Relaxed structures from a DFT study of MoCpCl2 adsorbed on Mo(110)

They can include metastable forms and reference structures, such as a clean host or a free molecule. Learned potentials proposed many of the starting structures, and made any amorphous part.

A slab (C5Cl2H5Mo65), relaxed in rev-vdW-DF2 with the first 32 atoms held:
77
Lattice="10.9074 0 0 -3.6358 10.2836 0 0 0 25" pbc="T T F"
Mo 0 0 6
Mo 2.727 0 6
Mo 5.454 0 6
Mo 8.181 0 6
Mo -0.909 2.571 6
Mo 1.818 2.571 6
Mo 4.545 2.571 6
Mo 7.272 2.571 6
Mo -1.818 5.142 6
Mo 0.909 5.142 6
Mo 3.636 5.142 6
Mo 6.363 5.142 6
Mo -2.727 7.713 6
Mo 0 7.713 6
Mo 2.727 7.713 6
Mo 5.454 7.713 6
Mo 0.909 1.285 8.226
Mo 3.636 1.285 8.226
Mo 6.363 1.285 8.226
Mo 9.089 1.285 8.226
Mo 0 3.856 8.226
Mo 2.727 3.856 8.226
Mo 5.454 3.856 8.226
Mo 8.181 3.856 8.226
Mo -0.909 6.427 8.226
Mo 1.818 6.427 8.226
Mo 4.545 6.427 8.226
Mo 7.272 6.427 8.226
Mo -1.818 8.998 8.226
Mo 0.909 8.998 8.226
Mo 3.636 8.998 8.226
Mo 6.363 8.998 8.226
Mo 7.273 2.598 10.45
Mo 6.364 5.156 10.448
Mo -0.021 7.702 10.448
Mo 8.17 7.707 10.448
Mo 8.164 0.009 10.468
Mo -0.905 2.565 10.455
Mo 1.822 2.567 10.454
Mo 4.566 2.578 10.461
Mo -1.817 5.141 10.473
Mo 0.912 5.144 10.462
Mo 3.645 5.136 10.459
Mo 2.711 7.723 10.477
Mo 5.436 7.721 10.459
Mo -3.634 10.278 10.456
Mo -0.9 10.274 10.478
Mo 1.826 10.271 10.503
Mo 0.855 1.325 12.589
Mo 3.592 1.261 12.618
Mo 6.466 1.346 12.647
Mo 9.122 1.305 12.601
Mo 2.713 3.821 12.586
Mo 0.006 3.864 12.623
Mo 8.204 3.882 12.564
Mo -0.917 6.413 12.591
Mo 1.799 6.404 12.595
Mo 4.545 6.385 12.571
Mo 7.261 6.434 12.598
Mo -1.847 8.995 12.621
Mo 6.386 9.011 12.569
Mo 5.392 3.871 12.669
Mo 0.914 8.911 12.684
Mo 3.614 9.016 12.76
H 4.477 8.327 14.603
Cl -0.434 10.048 14.71
Mo 2.073 10.221 14.728
Cl 5.637 2.502 14.856
C 3.729 8.889 15.244
H 2.155 7.313 15.633
H 8.481 0.51 15.731
C 2.571 8.289 15.871
C 4.005 10.132 15.928
C 6.637 0.012 16.933
C 2.135 9.18 16.898
H 1.247 9.05 17.512
H 6.524 0.88 17.58

A slab (C5Cl2H5Mo65), relaxed in rev-vdW-DF2 with the first 32 atoms held:
77
Lattice="10.9074 0 0 -3.6358 10.2836 0 0 0 25" pbc="T T F"
Mo 0 0 6
Mo 2.727 0 6
Mo 5.454 0 6
Mo 8.181 0 6
Mo -0.909 2.571 6
Mo 1.818 2.571 6
Mo 4.545 2.571 6
Mo 7.272 2.571 6
Mo -1.818 5.142 6
Mo 0.909 5.142 6
Mo 3.636 5.142 6
Mo 6.363 5.142 6
Mo -2.727 7.713 6
Mo 0 7.713 6
Mo 2.727 7.713 6
Mo 5.454 7.713 6
Mo 0.909 1.285 8.226
Mo 3.636 1.285 8.226
Mo 6.363 1.285 8.226
Mo 9.089 1.285 8.226
Mo 0 3.856 8.226
Mo 2.727 3.856 8.226
Mo 5.454 3.856 8.226
Mo 8.181 3.856 8.226
Mo -0.909 6.427 8.226
Mo 1.818 6.427 8.226
Mo 4.545 6.427 8.226
Mo 7.272 6.427 8.226
Mo -1.818 8.998 8.226
Mo 0.909 8.998 8.226
Mo 3.636 8.998 8.226
Mo 6.363 8.998 8.226
Mo 7.286 2.595 10.439
Mo -0.017 7.691 10.439
Mo 8.173 0.007 10.464
Mo -0.897 2.564 10.461
Mo 1.819 2.57 10.476
Mo 4.565 2.59 10.453
Mo -1.813 5.139 10.465
Mo 0.919 5.133 10.461
Mo 3.644 5.137 10.482
Mo 6.374 5.157 10.456
Mo 2.718 7.718 10.465
Mo 5.437 7.725 10.476
Mo 8.17 7.697 10.457
Mo -3.628 10.277 10.482
Mo -0.92 10.258 10.453
Mo 1.82 10.282 10.454
Mo 3.653 1.273 12.552
Mo 6.427 1.31 12.628
Mo 9.12 1.288 12.608
Mo 0.031 3.835 12.616
Mo 5.499 3.836 12.643
Mo 8.166 3.857 12.594
Mo -0.914 6.442 12.594
Mo 1.826 6.399 12.608
Mo 7.276 6.424 12.6
Mo 4.517 6.461 12.589
Mo 0.908 8.931 12.629
Mo -1.783 8.962 12.643
Mo 6.322 9.014 12.589
Mo 0.859 1.31 12.659
Mo 2.688 3.895 12.659
Mo 3.595 9.028 12.713
Mo 5.001 0.326 14.62
Cl 2.142 0.274 14.654
Cl 4.093 3.029 14.655
H 3.946 8.779 14.902
C 3.13 9.36 15.386
H 7.751 1.072 15.747
H 1.573 7.774 15.762
C 6.915 0.402 15.929
C 1.93 8.785 15.937
C 5.816 0.629 16.81
C 1.358 9.753 16.815
H 5.616 1.553 17.347
H 0.421 9.64 17.357

A slab (C5Cl2H5Mo65), relaxed in rev-vdW-DF2 with the first 32 atoms held:
77
Lattice="10.9074 0 0 -3.6358 10.2836 0 0 0 25" pbc="T T F"
Mo 0 0 6
Mo 2.727 0 6
Mo 5.454 0 6
Mo 8.181 0 6
Mo -0.909 2.571 6
Mo 1.818 2.571 6
Mo 4.545 2.571 6
Mo 7.272 2.571 6
Mo -1.818 5.142 6
Mo 0.909 5.142 6
Mo 3.636 5.142 6
Mo 6.363 5.142 6
Mo -2.727 7.713 6
Mo 0 7.713 6
Mo 2.727 7.713 6
Mo 5.454 7.713 6
Mo 0.909 1.285 8.226
Mo 3.636 1.285 8.226
Mo 6.363 1.285 8.226
Mo 9.089 1.285 8.226
Mo 0 3.856 8.226
Mo 2.727 3.856 8.226
Mo 5.454 3.856 8.226
Mo 8.181 3.856 8.226
Mo -0.909 6.427 8.226
Mo 1.818 6.427 8.226
Mo 4.545 6.427 8.226
Mo 7.272 6.427 8.226
Mo -1.818 8.998 8.226
Mo 0.909 8.998 8.226
Mo 3.636 8.998 8.226
Mo 6.363 8.998 8.226
Mo 8.204 0.037 10.44
Mo 7.28 2.587 10.437
Mo 6.36 5.146 10.448
Mo 2.726 7.705 10.433
Mo 1.809 2.56 10.457
Mo 4.553 2.561 10.467
Mo 9.997 2.558 10.462
Mo 0.878 5.135 10.452
Mo 3.612 5.145 10.465
Mo 9.088 5.135 10.465
Mo -2.724 7.72 10.465
Mo 0.02 7.691 10.483
Mo 5.455 7.735 10.463
Mo -3.621 10.281 10.46
Mo -0.89 10.267 10.482
Mo 1.824 10.276 10.485
Mo 0.924 1.286 12.612
Mo 3.557 1.323 12.644
Mo 6.37 1.306 12.643
Mo 9.072 1.326 12.554
Mo 2.796 3.801 12.59
Mo 0.041 3.874 12.615
Mo 5.461 3.855 12.602
Mo 8.152 3.866 12.582
Mo 4.542 6.345 12.649
Mo 7.223 6.419 12.589
Mo -1.833 9.01 12.601
Mo 3.686 9.034 12.584
Mo 1.789 6.387 12.737
Mo -0.952 6.468 12.686
Mo 6.404 8.941 12.679
Mo 1.007 8.98 12.711
C 0.249 5.447 14.476
Mo 2.998 7.609 14.52
Cl 4.84 0.518 14.591
H 0.062 4.33 14.639
Cl 4.976 9.165 14.852
C -0.777 6.35 15.026
C 1.561 5.91 15.082
H -1.837 6.087 15.091
H 2.225 5.118 15.451
C 1.221 7.066 15.926
C -0.158 7.312 15.852
H -0.686 8.105 16.382
H 1.857 7.454 16.738

A slab (C5Cl2H5Mo65), relaxed in rev-vdW-DF2 with the first 32 atoms held:
77
Lattice="10.9074 0 0 -3.6358 10.2836 0 0 0 25" pbc="T T F"
Mo 0 0 6
Mo 2.727 0 6
Mo 5.454 0 6
Mo 8.181 0 6
Mo -0.909 2.571 6
Mo 1.818 2.571 6
Mo 4.545 2.571 6
Mo 7.272 2.571 6
Mo -1.818 5.142 6
Mo 0.909 5.142 6
Mo 3.636 5.142 6
Mo 6.363 5.142 6
Mo -2.727 7.713 6
Mo 0 7.713 6
Mo 2.727 7.713 6
Mo 5.454 7.713 6
Mo 0.909 1.285 8.226
Mo 3.636 1.285 8.226
Mo 6.363 1.285 8.226
Mo 9.089 1.285 8.226
Mo 0 3.856 8.226
Mo 2.727 3.856 8.226
Mo 5.454 3.856 8.226
Mo 8.181 3.856 8.226
Mo -0.909 6.427 8.226
Mo 1.818 6.427 8.226
Mo 4.545 6.427 8.226
Mo 7.272 6.427 8.226
Mo -1.818 8.998 8.226
Mo 0.909 8.998 8.226
Mo 3.636 8.998 8.226
Mo 6.363 8.998 8.226
Mo 1.84 2.598 10.436
Mo 4.56 2.586 10.434
Mo 5.442 7.686 10.442
Mo 4.54 10.266 10.447
Mo 5.438 0.002 10.46
Mo -0.9 2.576 10.482
Mo 7.276 2.57 10.457
Mo -1.813 5.141 10.467
Mo 0.898 5.149 10.469
Mo 3.641 5.139 10.471
Mo 6.373 5.139 10.467
Mo -0.021 7.724 10.486
Mo 2.717 7.707 10.452
Mo 8.164 7.716 10.471
Mo -0.911 10.282 10.477
Mo 7.249 10.264 10.457
Mo 0.961 1.349 12.544
Mo 3.689 1.279 12.633
Mo 6.357 1.295 12.593
Mo 2.772 3.84 12.564
Mo 8.18 3.838 12.617
Mo 5.464 3.857 12.609
Mo -0.911 6.41 12.604
Mo 1.805 6.434 12.604
Mo 4.559 6.44 12.577
Mo 7.277 6.434 12.604
Mo 0.983 8.926 12.641
Mo 3.607 9.007 12.571
Mo 9.004 1.268 12.68
Mo -0.084 3.896 12.686
Mo 6.39 8.999 12.68
Mo -1.895 9.094 12.741
Mo 10.658 0.394 14.605
Cl -0.22 9.858 14.579
Cl 0.923 2.707 14.715
H 4.903 8.474 15.205
C 5.58 9.182 15.68
H 7.927 0.723 15.96
H 7.44 7.953 15.972
C 8.879 0.223 16.114
C 6.907 8.886 16.133
C 10.003 0.733 16.829
C -3.52 10.02 16.841
H 10.081 1.727 17.263
H -2.526 10.126 17.271

A slab (C5Cl2H5Mo65), relaxed in rev-vdW-DF2 with the first 32 atoms held:
77
Lattice="10.9074 0 0 -3.6358 10.2836 0 0 0 25" pbc="T T F"
Mo 0 0 6
Mo 2.727 0 6
Mo 5.454 0 6
Mo 8.181 0 6
Mo -0.909 2.571 6
Mo 1.818 2.571 6
Mo 4.545 2.571 6
Mo 7.272 2.571 6
Mo -1.818 5.142 6
Mo 0.909 5.142 6
Mo 3.636 5.142 6
Mo 6.363 5.142 6
Mo -2.727 7.713 6
Mo 0 7.713 6
Mo 2.727 7.713 6
Mo 5.454 7.713 6
Mo 0.909 1.285 8.226
Mo 3.636 1.285 8.226
Mo 6.363 1.285 8.226
Mo 9.089 1.285 8.226
Mo 0 3.856 8.226
Mo 2.727 3.856 8.226
Mo 5.454 3.856 8.226
Mo 8.181 3.856 8.226
Mo -0.909 6.427 8.226
Mo 1.818 6.427 8.226
Mo 4.545 6.427 8.226
Mo 7.272 6.427 8.226
Mo -1.818 8.998 8.226
Mo 0.909 8.998 8.226
Mo 3.636 8.998 8.226
Mo 6.363 8.998 8.226
Mo 1.808 2.558 10.447
Mo 0.88 5.113 10.439
Mo 3.614 5.125 10.449
Mo 5.463 7.74 10.435
Mo 0.012 0.001 10.466
Mo 8.193 0.019 10.45
Mo 4.533 2.58 10.482
Mo 7.245 2.571 10.456
Mo 9.989 2.572 10.484
Mo 6.351 5.138 10.473
Mo 9.08 5.138 10.473
Mo -2.72 7.714 10.46
Mo 0.003 7.725 10.453
Mo 2.731 7.723 10.459
Mo -0.891 10.276 10.474
Mo 1.828 10.281 10.473
Mo 0.913 1.275 12.614
Mo 3.66 1.262 12.581
Mo 6.357 1.317 12.609
Mo 9.092 1.262 12.58
Mo 0.101 3.784 12.632
Mo -0.993 6.422 12.639
Mo 1.716 6.388 12.57
Mo 4.526 6.476 12.627
Mo 7.233 6.487 12.58
Mo -1.793 8.966 12.597
Mo 6.377 9.002 12.62
Mo 2.708 3.891 12.652
Mo 5.529 3.853 12.665
Mo 8.13 3.889 12.656
Mo 0.969 8.957 12.726
Mo 3.68 9.027 12.654
Cl -1.213 4.69 14.55
Mo 2.957 7.404 14.575
Cl 4.12 4.892 14.656
H 0.504 9.382 14.866
C 1.283 8.752 15.358
H 2.946 10.241 15.694
H 0.162 6.844 15.789
C 2.526 9.258 15.891
C 1.04 7.462 15.953
C 2.138 7.169 16.8
C 3.05 8.267 16.769
H 3.997 8.325 17.301
H 2.282 6.241 17.35
